Relaxed structures: R-3 MgTiO3(01-12) on F-43m SiGe(110)

3 cells of MgTiO3(01-12) on 4 of SiGe(110), with [01-1-1] along [001]; the film is strained by +3.4% and +1.6% in the plane and −1.8% along its normal. The learned potential PET-MAD placed the film on the substrate, for up to three pairs of terminations. DFT then relaxed up to 6 Å on each side of the interface, with the rest of the substrate held and the rest of the film rigid, and the same atoms of each slab alone.

The interface (48 Ge, 8 H, 30 Mg, 90 O, 48 Si and 30 Ti atoms), relaxed in r2SCAN+rVV10:
254
Lattice="0 5.5305 0 -15.6426 0 0 0 0 56" pbc="T T F"
H -15.629 0.519 7.38
H -11.718 0.519 7.38
H -7.807 0.519 7.38
H -3.897 0.519 7.38
H -13.681 3.64 7.35
H -9.77 3.64 7.35
H -5.859 3.64 7.35
H -1.949 3.64 7.35
Si -15.635 1.399 8.588
Si -11.725 1.399 8.588
Si -7.814 1.399 8.588
Si -3.903 1.399 8.588
Ge -13.68 2.748 8.603
Ge -9.769 2.748 8.603
Ge -5.858 2.748 8.603
Ge -1.948 2.748 8.603
Ge -15.635 0.002 10.523
Ge -11.725 0.002 10.523
Ge -7.814 0.002 10.523
Ge -3.903 0.002 10.523
Si -13.681 4.153 10.522
Si -9.771 4.153 10.522
Si -5.86 4.153 10.522
Si -1.95 4.153 10.522
Si -15.64 1.384 12.475
Si -11.729 1.384 12.475
Si -7.819 1.384 12.475
Si -3.908 1.384 12.475
Ge -13.683 2.767 12.477
Ge -9.773 2.767 12.477
Ge -5.862 2.767 12.477
Ge -1.952 2.767 12.477
Ge -11.732 0 14.431
Ge -7.821 0 14.431
Ge -3.911 0 14.431
Ge 0 0 14.431
Si -13.687 4.148 14.431
Si -9.777 4.148 14.431
Si -5.866 4.148 14.431
Si -1.955 4.148 14.431
Si -11.732 1.383 16.387
Si -7.821 1.383 16.387
Si -3.911 1.383 16.387
Si 0 1.383 16.387
Ge -13.687 2.765 16.387
Ge -9.777 2.765 16.387
Ge -5.866 2.765 16.387
Ge -1.955 2.765 16.387
Ge -11.732 0 18.342
Ge -7.821 0 18.342
Ge -3.911 0 18.342
Ge 0 0 18.342
Si -13.687 4.148 18.342
Si -9.777 4.148 18.342
Si -5.866 4.148 18.342
Si -1.955 4.148 18.342
Si -11.732 1.383 20.297
Si -7.821 1.383 20.297
Si -3.911 1.383 20.297
Si 0 1.383 20.297
Ge -13.687 2.765 20.297
Ge -9.777 2.765 20.297
Ge -5.866 2.765 20.297
Ge -1.955 2.765 20.297
Ge -11.732 0 22.252
Ge -7.821 0 22.252
Ge -3.911 0 22.252
Ge 0 0 22.252
Si -13.687 4.148 22.252
Si -9.777 4.148 22.252
Si -5.866 4.148 22.252
Si -1.955 4.148 22.252
Si -11.732 1.383 24.208
Si -7.821 1.383 24.208
Si -3.911 1.383 24.208
Si 0 1.383 24.208
Ge -13.687 2.765 24.208
Ge -9.777 2.765 24.208
Ge -5.866 2.765 24.208
Ge -1.955 2.765 24.208
Si -1.956 4.229 26.055
Ge -15.622 5.519 26.135
Ge -3.944 5.529 26.112
Ge -7.844 0.004 26.204
Si -13.675 4.142 26.177
Si -5.893 4.135 26.206
Ge -11.723 5.513 26.169
Si -9.788 4.085 26.262
Si -3.846 1.503 27.935
Ge -1.924 2.876 27.942
Si -0.062 1.44 28.027
Ge -13.714 2.69 28.103
Si -11.806 1.25 28.196
Si -7.805 1.366 28.192
Ge -5.846 2.776 28.212
Ge -9.834 2.669 28.297
Ge -3.661 0.144 29.788
Ge -0.201 0.005 29.916
Si -1.995 3.962 30.039
Si -14.004 4.008 30.088
Si -5.539 4.306 30.065
Ge -7.711 5.495 30.097
Si -9.786 4.202 30.186
Ge -11.95 5.444 30.19
O -4.982 3.777 31.543
O -15.593 0.799 31.736
O -14.482 3.569 31.669
O -9.674 3.718 31.8
Ti -13.783 0.087 32.134
Mg -0.908 2.772 32.144
O -10.376 0.987 32.203
Ti -3.64 0.161 32.316
O -5.298 0.963 32.252
Mg -11.365 2.784 32.403
Ti -8.768 0.205 32.46
Mg -6.268 2.752 32.521
O -2.52 1.525 32.86
O -12.92 1.526 33.01
O -7.771 1.577 33.133
O -12.378 4.472 33.078
O -2.028 4.468 33.05
O -7.274 4.464 33.172
Ti -0.917 0.278 33.724
Mg -13.995 3.099 33.743
Ti -6.109 0.241 33.84
Ti -11.347 0.334 33.842
Mg -3.52 3.06 33.822
Mg -8.845 3.146 33.85
O -14.872 5.059 33.993
O -0.239 2.253 34.103
O -4.447 4.944 34.097
O -9.683 5.044 34.184
O -10.674 2.321 34.288
O -5.385 2.298 34.311
O -1.625 0.45 35.449
O -12.088 0.473 35.54
O -6.844 0.477 35.56
O -13.1 3.2 35.621
O -2.622 3.175 35.616
O -7.87 3.201 35.654
Ti -0.925 2.407 35.883
Mg -13.97 5.186 35.885
Mg -3.522 5.176 35.935
Ti -6.166 2.432 35.965
Ti -11.391 2.455 35.979
Mg -8.723 5.213 35.969
O -15.569 3.814 36.595
O -14.993 1.267 36.701
O -9.781 1.272 36.744
O -4.537 1.257 36.743
O -10.361 3.829 36.672
O -5.123 3.823 36.665
Ti -13.961 2.659 37.428
Ti -8.746 2.659 37.428
Ti -3.532 2.659 37.428
Mg -11.374 5.425 37.435
Mg -6.16 5.425 37.435
Mg -0.946 5.425 37.435
O -12.262 1.889 37.738
O -7.048 1.889 37.738
O -1.833 1.889 37.738
O -13.27 4.631 37.835
O -8.055 4.631 37.835
O -2.841 4.631 37.835
O -14.659 2.816 39.154
O -9.445 2.816 39.154
O -4.23 2.816 39.154
O -10.457 0.03 39.251
O -5.243 0.03 39.251
O -0.029 0.03 39.251
Mg -11.344 2.026 39.556
Mg -6.13 2.026 39.556
Mg -0.915 2.026 39.556
Ti -13.972 4.79 39.562
Ti -8.758 4.79 39.562
Ti -3.543 4.79 39.562
O -12.954 0.662 40.263
O -7.74 0.662 40.263
O -2.526 0.662 40.263
O -12.373 3.63 40.352
O -7.158 3.63 40.352
O -1.944 3.63 40.352
Mg -13.981 2.267 41.06
Mg -8.767 2.267 41.06
Mg -3.553 2.267 41.06
Ti -11.354 5.032 41.053
Ti -6.139 5.032 41.053
Ti -0.925 5.032 41.053
O -14.869 4.262 41.363
O -9.655 4.262 41.363
O -4.44 4.262 41.363
O -10.662 1.474 41.46
O -5.448 1.474 41.46
O -0.234 1.474 41.46
O -12.052 5.189 42.779
O -6.838 5.189 42.779
O -1.623 5.189 42.779
O -13.064 2.402 42.876
O -7.85 2.402 42.876
O -2.636 2.402 42.876
Ti -11.365 1.632 43.186
Ti -6.15 1.632 43.186
Ti -0.936 1.632 43.186
Mg -13.951 4.399 43.181
Mg -8.737 4.399 43.181
Mg -3.522 4.399 43.181
O -15.561 3.035 43.888
O -10.347 3.035 43.888
O -5.133 3.035 43.888
O -14.98 0.466 43.958
O -9.766 0.466 43.958
O -4.552 0.466 43.958
Ti -13.969 1.855 44.67
Ti -8.755 1.855 44.67
Ti -3.54 1.855 44.67
Mg -11.364 4.651 44.656
Mg -6.15 4.651 44.656
Mg -0.936 4.651 44.656
O -12.249 1.111 44.993
O -7.035 1.111 44.993
O -1.821 1.111 44.993
O -13.231 3.833 45.118
O -8.017 3.833 45.118
O -2.803 3.833 45.118
O -14.688 1.98 46.353
O -9.473 1.98 46.353
O -4.259 1.98 46.353
O -10.455 4.669 46.445
O -5.241 4.669 46.445
O -0.027 4.669 46.445
Mg -11.407 1.34 46.847
Mg -6.192 1.34 46.847
Mg -0.978 1.34 46.847
Ti -13.834 3.94 46.873
Ti -8.619 3.94 46.873
Ti -3.405 3.94 46.873
O -12.97 5.424 47.582
O -7.756 5.424 47.582
O -2.542 5.424 47.582
O -12.465 2.847 47.715
O -7.251 2.847 47.715
O -2.036 2.847 47.715
Ti -11.132 4.412 48.136
Ti -5.918 4.412 48.136
Ti -0.704 4.412 48.136
Mg -14.107 1.483 48.242
Mg -8.892 1.483 48.242
Mg -3.678 1.483 48.242
O -10.595 0.524 48.647
O -5.381 0.524 48.647
O -0.167 0.524 48.647
O -14.931 3.376 48.553
O -9.716 3.376 48.553
O -4.502 3.376 48.553

The strained slab of R-3 MgTiO3(01-12) alone (30 Mg, 90 O and 30 Ti atoms), relaxed in r2SCAN+rVV10:
150
Lattice="0 5.5305 0 -15.6426 0 0 0 0 30.24" pbc="T T F"
O -14.727 3.759 6.784
O -9.513 3.758 6.784
O -4.299 3.758 6.784
O -15.634 0.909 6.868
O -10.419 0.909 6.868
O -5.206 0.909 6.868
Mg -11.227 2.804 7.179
Mg -6.012 2.804 7.179
Mg -0.798 2.804 7.179
Ti -14.212 5.412 7.293
Ti -8.998 5.412 7.293
Ti -3.784 5.412 7.293
O -12.887 1.437 7.704
O -7.673 1.436 7.705
O -2.459 1.436 7.705
O -12.369 4.39 7.853
O -7.154 4.389 7.852
O -1.94 4.39 7.853
Ti -11.512 0.345 8.546
Ti -6.298 0.345 8.546
Ti -1.084 0.345 8.546
Mg -13.929 2.944 8.573
Mg -8.715 2.944 8.573
Mg -3.501 2.944 8.573
O -14.888 5.16 8.987
O -9.674 5.16 8.987
O -4.459 5.16 8.987
O -10.643 2.31 9.069
O -5.429 2.31 9.069
O -0.214 2.31 9.069
O -12.111 0.458 10.303
O -6.897 0.458 10.303
O -1.683 0.458 10.303
O -13.095 3.172 10.427
O -7.88 3.172 10.427
O -2.666 3.172 10.427
Ti -11.37 2.437 10.754
Ti -6.156 2.437 10.753
Ti -0.942 2.437 10.753
Mg -13.978 5.18 10.774
Mg -8.764 5.18 10.774
Mg -3.55 5.18 10.774
O -15.575 3.829 11.465
O -10.361 3.829 11.465
O -5.147 3.829 11.465
O -15.014 1.266 11.556
O -9.799 1.266 11.556
O -4.585 1.266 11.556
Ti -13.973 2.653 12.237
Ti -8.758 2.653 12.237
Ti -3.544 2.653 12.237
Mg -11.386 5.419 12.245
Mg -6.172 5.419 12.245
Mg -0.958 5.419 12.245
O -12.274 1.883 12.548
O -7.059 1.883 12.548
O -1.845 1.883 12.548
O -13.281 4.625 12.645
O -8.067 4.625 12.645
O -2.853 4.625 12.645
O -14.671 2.81 13.964
O -9.457 2.81 13.964
O -4.242 2.81 13.964
O -10.469 0.024 14.061
O -5.255 0.024 14.061
O -0.041 0.024 14.061
Mg -11.356 2.02 14.365
Mg -6.141 2.02 14.365
Mg -0.927 2.02 14.365
Ti -13.984 4.784 14.371
Ti -8.769 4.784 14.371
Ti -3.555 4.784 14.371
O -12.966 0.656 15.072
O -7.752 0.656 15.072
O -2.538 0.656 15.072
O -12.384 3.624 15.161
O -7.17 3.624 15.161
O -1.956 3.624 15.161
Mg -13.993 2.261 15.869
Mg -8.779 2.261 15.869
Mg -3.565 2.261 15.869
Ti -11.365 5.026 15.862
Ti -6.151 5.026 15.862
Ti -0.937 5.026 15.862
O -14.881 4.256 16.173
O -9.666 4.256 16.173
O -4.452 4.256 16.173
O -10.674 1.468 16.27
O -5.46 1.468 16.27
O -0.246 1.468 16.27
O -12.064 5.183 17.588
O -6.849 5.183 17.588
O -1.635 5.183 17.588
O -13.076 2.396 17.686
O -7.862 2.396 17.686
O -2.648 2.396 17.686
Ti -11.377 1.626 17.996
Ti -6.162 1.626 17.996
Ti -0.948 1.626 17.996
Mg -13.963 4.393 17.99
Mg -8.748 4.393 17.99
Mg -3.534 4.393 17.99
O -15.573 3.029 18.697
O -10.359 3.029 18.697
O -5.145 3.029 18.697
O -14.992 0.46 18.767
O -9.778 0.46 18.767
O -4.564 0.46 18.767
Ti -13.981 1.849 19.479
Ti -8.766 1.849 19.479
Ti -3.552 1.849 19.479
Mg -11.376 4.645 19.466
Mg -6.162 4.645 19.466
Mg -0.948 4.645 19.466
O -12.261 1.105 19.803
O -7.047 1.105 19.803
O -1.833 1.105 19.803
O -13.243 3.827 19.927
O -8.029 3.827 19.927
O -2.815 3.827 19.927
O -14.7 1.974 21.163
O -9.485 1.974 21.163
O -4.271 1.974 21.163
O -10.467 4.663 21.255
O -5.253 4.663 21.255
O -0.039 4.663 21.255
Mg -11.418 1.334 21.657
Mg -6.204 1.334 21.657
Mg -0.99 1.334 21.657
Ti -13.845 3.934 21.683
Ti -8.631 3.934 21.683
Ti -3.417 3.934 21.683
O -12.982 5.418 22.392
O -7.768 5.418 22.392
O -2.553 5.418 22.392
O -12.477 2.841 22.524
O -7.263 2.841 22.524
O -2.048 2.841 22.524
Ti -11.144 4.406 22.945
Ti -5.93 4.406 22.945
Ti -0.716 4.406 22.945
Mg -14.118 1.477 23.052
Mg -8.904 1.477 23.052
Mg -3.69 1.477 23.052
O -14.943 3.37 23.363
O -9.728 3.37 23.363
O -4.514 3.37 23.363
O -10.607 0.518 23.456
O -5.393 0.518 23.456
O -0.179 0.518 23.456
